Relaxed structures: P63/mmc La(0001) on P63mc BeO(11-20)

5 cells of La(0001) on 3 of BeO(11-20), with [1-100] along [1-101]; the film is strained by +3.9% and −3.6% in the plane and −0.1% along its normal. The learned potential PET-MAD placed the film on the substrate, for up to three pairs of terminations. DFT then relaxed up to 6 Å on each side of the interface, with the rest of the substrate held and the rest of the film rigid, and the same atoms of each slab alone.

The strained slab of P63/mmc La(0001) alone (La20), relaxed in r2SCAN+rVV10:
20
Lattice="4.3662 4.657 0 -8.7324 4.657 0 0 0 22.4" pbc="T T F"
La -2.576 2.408 6.738
La 0.901 3.286 6.727
La -5.185 5.149 6.761
La -1.728 6.064 6.802
La -4.32 8.877 6.776
La -0.48 1.438 9.525
La 0.463 5.148 9.531
La -5.694 6.959 9.54
La -3.085 4.194 9.578
La -2.197 7.971 9.555
La -2.642 2.768 12.741
La 0.851 3.699 12.741
La -5.262 5.562 12.741
La -1.769 6.493 12.741
La -4.389 9.287 12.741
La -0.614 2.179 15.517
La 2.879 3.111 15.517
La -6.727 4.042 15.517
La -3.234 4.973 15.517
La 0.259 5.905 15.517
